Relaxed structures from a DFT study of CH3CH(CH3)C(CH3)CH3 adsorbed on Al-terminated RuAl(100)

They can include metastable forms and reference structures, such as a clean host or a free molecule. Learned potentials proposed many of the starting structures, and made any amorphous part.

A slab (Al48C6H13Ru36), relaxed in rev-vdW-DF2 with the first 48 atoms held:
103
Lattice="10.7907 0 0 -4.1503 9.9606 0 0 0 27.5" pbc="T T F"
Al 0 0 6
Al 4.15 0.83 6
Al 8.3 1.66 6
Al 1.66 2.49 6
Al 5.81 3.32 6
Al -0.83 4.15 6
Al 3.32 4.98 6
Al 7.471 5.81 6
Al 0.83 6.64 6
Al 4.98 7.471 6
Al -1.66 8.3 6
Al 2.49 9.131 6
Ru 2.075 0.415 7.496
Ru 6.225 1.245 7.496
Ru -0.415 2.075 7.496
Ru 3.735 2.905 7.496
Ru 7.886 3.735 7.496
Ru 1.245 4.565 7.496
Ru 5.395 5.395 7.496
Ru -1.245 6.225 7.496
Ru 2.905 7.056 7.496
Ru 7.055 7.886 7.496
Ru 0.415 8.716 7.496
Ru 4.565 9.546 7.496
Al 0 0 8.993
Al 4.15 0.83 8.993
Al 8.3 1.66 8.993
Al 1.66 2.49 8.993
Al 5.81 3.32 8.993
Al -0.83 4.15 8.993
Al 3.32 4.98 8.993
Al 7.471 5.81 8.993
Al 0.83 6.64 8.993
Al 4.98 7.471 8.993
Al -1.66 8.3 8.993
Al 2.49 9.131 8.993
Ru 2.075 0.415 10.489
Ru 6.225 1.245 10.489
Ru -0.415 2.075 10.489
Ru 3.735 2.905 10.489
Ru 7.886 3.735 10.489
Ru 1.245 4.565 10.489
Ru 5.395 5.395 10.489
Ru -1.245 6.225 10.489
Ru 2.905 7.056 10.489
Ru 7.055 7.886 10.489
Ru 0.415 8.716 10.489
Ru 4.565 9.546 10.489
Al 0.011 0.004 11.974
Al 4.15 0.831 11.993
Al 8.288 1.656 11.974
Al 1.661 2.488 11.973
Al 5.806 3.313 11.972
Al -0.83 4.149 11.966
Al 3.321 4.968 11.972
Al 7.47 5.81 11.965
Al 0.829 6.654 11.972
Al 4.98 7.471 11.966
Al -1.656 8.307 11.971
Al 2.489 9.132 11.973
Ru 2.101 0.423 13.545
Ru 6.197 1.234 13.546
Ru -0.423 2.077 13.528
Ru 3.737 2.878 13.544
Ru 7.884 3.736 13.524
Ru 1.239 4.572 13.523
Ru 5.398 5.396 13.522
Ru -1.247 6.225 13.52
Ru 2.91 7.049 13.525
Ru 7.056 7.883 13.523
Ru 0.413 8.746 13.542
Ru 4.573 9.542 13.526
Al 0.024 0.005 14.786
Al 8.277 1.653 14.782
Al 1.658 2.493 14.788
Al 5.807 3.318 14.782
Al -0.833 4.153 14.796
Al 3.323 4.957 14.781
Al 7.472 5.81 14.796
Al 0.826 6.664 14.78
Al 4.982 7.468 14.797
Al -1.655 8.304 14.776
Al 2.49 9.128 14.796
Al 4.145 0.837 15.127
H 5.049 3.02 17.045
H -1.314 8.607 17.035
C 4.212 1 17.223
H 1.243 9.138 17.227
H 6.286 1.753 17.32
H 2.639 2.508 17.354
H 2.019 0.848 17.506
C 5.259 2.064 17.577
C 2.866 1.504 17.764
C 0.463 9.601 17.877
C -0.703 8.612 17.96
H -0.353 7.583 18.132
H 5.25 2.333 18.651
H -1.394 8.879 18.776
H 2.871 1.626 18.867
H 6.193 0.283 19.274
C 1.086 9.705 19.281
H 1.275 8.7 19.688
H 4.559 0.261 19.981

A slab (Al48C6H13Ru36), relaxed in rev-vdW-DF2 with the first 48 atoms held:
103
Lattice="10.7907 0 0 -4.1503 9.9606 0 0 0 27.5" pbc="T T F"
Al 0 0 6
Al 4.15 0.83 6
Al 8.3 1.66 6
Al 1.66 2.49 6
Al 5.81 3.32 6
Al -0.83 4.15 6
Al 3.32 4.98 6
Al 7.471 5.81 6
Al 0.83 6.64 6
Al 4.98 7.471 6
Al -1.66 8.3 6
Al 2.49 9.131 6
Ru 2.075 0.415 7.496
Ru 6.225 1.245 7.496
Ru -0.415 2.075 7.496
Ru 3.735 2.905 7.496
Ru 7.886 3.735 7.496
Ru 1.245 4.565 7.496
Ru 5.395 5.395 7.496
Ru -1.245 6.225 7.496
Ru 2.905 7.056 7.496
Ru 7.055 7.886 7.496
Ru 0.415 8.716 7.496
Ru 4.565 9.546 7.496
Al 0 0 8.993
Al 4.15 0.83 8.993
Al 8.3 1.66 8.993
Al 1.66 2.49 8.993
Al 5.81 3.32 8.993
Al -0.83 4.15 8.993
Al 3.32 4.98 8.993
Al 7.471 5.81 8.993
Al 0.83 6.64 8.993
Al 4.98 7.471 8.993
Al -1.66 8.3 8.993
Al 2.49 9.131 8.993
Ru 2.075 0.415 10.489
Ru 6.225 1.245 10.489
Ru -0.415 2.075 10.489
Ru 3.735 2.905 10.489
Ru 7.886 3.735 10.489
Ru 1.245 4.565 10.489
Ru 5.395 5.395 10.489
Ru -1.245 6.225 10.489
Ru 2.905 7.056 10.489
Ru 7.055 7.886 10.489
Ru 0.415 8.716 10.489
Ru 4.565 9.546 10.489
Al 4.15 0.83 11.965
Al 8.299 1.674 11.972
Al 1.66 2.491 11.965
Al 5.815 3.328 11.972
Al -0.833 4.153 11.972
Al 3.333 4.985 11.974
Al 7.47 5.81 11.992
Al 0.816 6.636 11.975
Al 4.983 7.467 11.972
Al -1.664 8.292 11.973
Al 2.489 9.13 11.966
Al 6.642 9.947 11.972
Ru 2.079 0.416 13.52
Ru 6.222 1.246 13.521
Ru -0.41 2.071 13.522
Ru 3.736 2.902 13.524
Ru 7.881 3.767 13.544
Ru 1.252 4.563 13.526
Ru 5.425 5.404 13.548
Ru 2.897 7.058 13.529
Ru 7.059 7.853 13.547
Ru 0.413 8.718 13.524
Ru 4.56 9.55 13.52
Ru -1.277 6.216 13.551
Al 4.151 0.83 14.799
Al 8.297 1.679 14.772
Al 1.66 2.487 14.797
Al 5.813 3.328 14.785
Al -0.83 4.152 14.787
Al 3.344 4.985 14.783
Al 0.805 6.634 14.784
Al 4.978 7.473 14.784
Al -1.664 8.298 14.785
Al 2.488 9.135 14.797
Al 6.644 9.939 14.775
Al 7.466 5.806 15.157
H 6.633 3.207 17.08
H 9.112 3.696 17.122
H 5.948 7.716 17.14
H -2.511 8.084 17.166
H 5.179 6.116 17.331
C 7.399 6.074 17.254
H -1.295 6.798 17.378
C 6.053 6.722 17.62
C -2.318 7.102 17.648
C 6.504 3.755 18.036
H 5.482 4.155 18.071
C 8.96 4.17 18.112
C 7.581 4.835 18.183
H -1.006 4.874 18.288
H 5.976 6.906 18.713
H -2.329 7.301 18.741
H 6.595 2.999 18.832
H 9.043 3.365 18.859
H 7.481 5.23 19.221

A slab (Al48C6H13Ru36), relaxed in rev-vdW-DF2 with the first 48 atoms held:
103
Lattice="10.7907 0 0 -4.1503 9.9606 0 0 0 27.5" pbc="T T F"
Al 0 0 6
Al 4.15 0.83 6
Al 8.3 1.66 6
Al 1.66 2.49 6
Al 5.81 3.32 6
Al -0.83 4.15 6
Al 3.32 4.98 6
Al 7.471 5.81 6
Al 0.83 6.64 6
Al 4.98 7.471 6
Al -1.66 8.3 6
Al 2.49 9.131 6
Ru 2.075 0.415 7.496
Ru 6.225 1.245 7.496
Ru -0.415 2.075 7.496
Ru 3.735 2.905 7.496
Ru 7.886 3.735 7.496
Ru 1.245 4.565 7.496
Ru 5.395 5.395 7.496
Ru -1.245 6.225 7.496
Ru 2.905 7.056 7.496
Ru 7.055 7.886 7.496
Ru 0.415 8.716 7.496
Ru 4.565 9.546 7.496
Al 0 0 8.993
Al 4.15 0.83 8.993
Al 8.3 1.66 8.993
Al 1.66 2.49 8.993
Al 5.81 3.32 8.993
Al -0.83 4.15 8.993
Al 3.32 4.98 8.993
Al 7.471 5.81 8.993
Al 0.83 6.64 8.993
Al 4.98 7.471 8.993
Al -1.66 8.3 8.993
Al 2.49 9.131 8.993
Ru 2.075 0.415 10.489
Ru 6.225 1.245 10.489
Ru -0.415 2.075 10.489
Ru 3.735 2.905 10.489
Ru 7.886 3.735 10.489
Ru 1.245 4.565 10.489
Ru 5.395 5.395 10.489
Ru -1.245 6.225 10.489
Ru 2.905 7.056 10.489
Ru 7.055 7.886 10.489
Ru 0.415 8.716 10.489
Ru 4.565 9.546 10.489
Al 0.013 0.004 11.975
Al 4.151 0.83 11.992
Al 8.288 1.656 11.975
Al 1.662 2.486 11.972
Al 5.806 3.312 11.973
Al -0.831 4.149 11.965
Al 3.322 4.966 11.972
Al 7.47 5.81 11.965
Al 0.828 6.655 11.971
Al 4.98 7.471 11.966
Al -1.656 8.308 11.972
Al 2.488 9.133 11.972
Ru 2.106 0.423 13.549
Ru -0.422 2.077 13.529
Ru 3.739 2.873 13.547
Ru 7.885 3.738 13.523
Ru 1.24 4.569 13.52
Ru 5.399 5.396 13.521
Ru -1.248 6.226 13.52
Ru 2.91 7.051 13.522
Ru 7.056 7.883 13.524
Ru 0.411 8.747 13.543
Ru 4.573 9.543 13.527
Ru 6.195 1.236 13.55
Al 0.025 0.005 14.783
Al 8.277 1.654 14.783
Al 1.659 2.493 14.786
Al 5.808 3.318 14.784
Al -0.832 4.154 14.797
Al 3.323 4.958 14.775
Al 7.472 5.81 14.799
Al 0.827 6.66 14.772
Al 4.98 7.467 14.797
Al -1.657 8.307 14.784
Al 2.491 9.133 14.786
Al 4.152 0.826 15.156
H -0.712 8.187 17.106
H 1.757 8.716 17.088
H 2.529 2.627 17.157
H 4.827 3.161 17.152
C 4.097 1.094 17.253
H 6.138 1.965 17.346
H 1.881 0.977 17.363
C 2.713 1.644 17.638
C 5.099 2.198 17.63
H 6.586 0.041 18.131
C -0.787 8.696 18.087
C 1.643 9.246 18.055
H -1.823 9.035 18.221
C 0.234 9.834 18.181
H 2.642 1.83 18.731
H 5.094 2.394 18.723
H -0.586 7.927 18.849
H 1.823 8.491 18.837
H 4.309 0.272 19.22

A slab (Al48C6H13Ru36), relaxed in rev-vdW-DF2 with the first 48 atoms held:
103
Lattice="10.7907 0 0 -4.1503 9.9606 0 0 0 27.5" pbc="T T F"
Al 0 0 6
Al 4.15 0.83 6
Al 8.3 1.66 6
Al 1.66 2.49 6
Al 5.81 3.32 6
Al -0.83 4.15 6
Al 3.32 4.98 6
Al 7.471 5.81 6
Al 0.83 6.64 6
Al 4.98 7.471 6
Al -1.66 8.3 6
Al 2.49 9.131 6
Ru 2.075 0.415 7.496
Ru 6.225 1.245 7.496
Ru -0.415 2.075 7.496
Ru 3.735 2.905 7.496
Ru 7.886 3.735 7.496
Ru 1.245 4.565 7.496
Ru 5.395 5.395 7.496
Ru -1.245 6.225 7.496
Ru 2.905 7.056 7.496
Ru 7.055 7.886 7.496
Ru 0.415 8.716 7.496
Ru 4.565 9.546 7.496
Al 0 0 8.993
Al 4.15 0.83 8.993
Al 8.3 1.66 8.993
Al 1.66 2.49 8.993
Al 5.81 3.32 8.993
Al -0.83 4.15 8.993
Al 3.32 4.98 8.993
Al 7.471 5.81 8.993
Al 0.83 6.64 8.993
Al 4.98 7.471 8.993
Al -1.66 8.3 8.993
Al 2.49 9.131 8.993
Ru 2.075 0.415 10.489
Ru 6.225 1.245 10.489
Ru -0.415 2.075 10.489
Ru 3.735 2.905 10.489
Ru 7.886 3.735 10.489
Ru 1.245 4.565 10.489
Ru 5.395 5.395 10.489
Ru -1.245 6.225 10.489
Ru 2.905 7.056 10.489
Ru 7.055 7.886 10.489
Ru 0.415 8.716 10.489
Ru 4.565 9.546 10.489
Al 0.004 0.005 11.972
Al 4.148 0.832 11.971
Al 8.312 1.664 11.973
Al 1.661 2.492 11.993
Al 5.799 3.316 11.974
Al -0.828 4.148 11.973
Al 3.316 4.973 11.972
Al 7.471 5.809 11.966
Al 0.831 6.628 11.972
Al 4.98 7.47 11.965
Al -1.661 8.314 11.973
Al 2.49 9.131 11.966
Ru 2.07 0.445 13.543
Ru 6.233 1.242 13.526
Ru -0.387 2.08 13.543
Ru 3.708 2.898 13.547
Ru 7.878 3.736 13.53
Ru 1.249 4.539 13.545
Ru 5.395 5.398 13.522
Ru -1.25 6.232 13.524
Ru 2.908 7.056 13.521
Ru 7.052 7.884 13.52
Ru 0.419 8.708 13.524
Ru 4.566 9.542 13.522
Al 0.004 0.003 14.792
Al 4.15 0.827 14.779
Al 8.324 1.663 14.781
Al 5.787 3.315 14.784
Al -0.832 4.152 14.783
Al 3.318 4.978 14.787
Al 7.469 5.811 14.797
Al 0.834 6.618 14.782
Al 4.981 7.469 14.797
Al -1.666 8.324 14.78
Al 2.489 9.128 14.796
Al 1.66 2.498 15.127
H 3.774 1.075 17.02
H -0.082 4.09 17.052
H 1.23 0.466 17.228
C 1.533 2.615 17.223
H -0.664 2.419 17.326
H 2.316 4.648 17.36
H 3.584 3.408 17.499
C 0.135 3.135 17.582
C 2.54 3.641 17.764
C 3.221 0.807 17.945
C 1.747 1.212 17.875
H -0.81 9.686 18.105
H 0.034 3.382 18.656
H 3.741 1.333 18.761
H 2.492 3.742 18.867
C 1.15 1.044 19.284
H 0.055 1.127 19.286
H 1.408 0.052 19.688
H 1.551 1.798 19.981
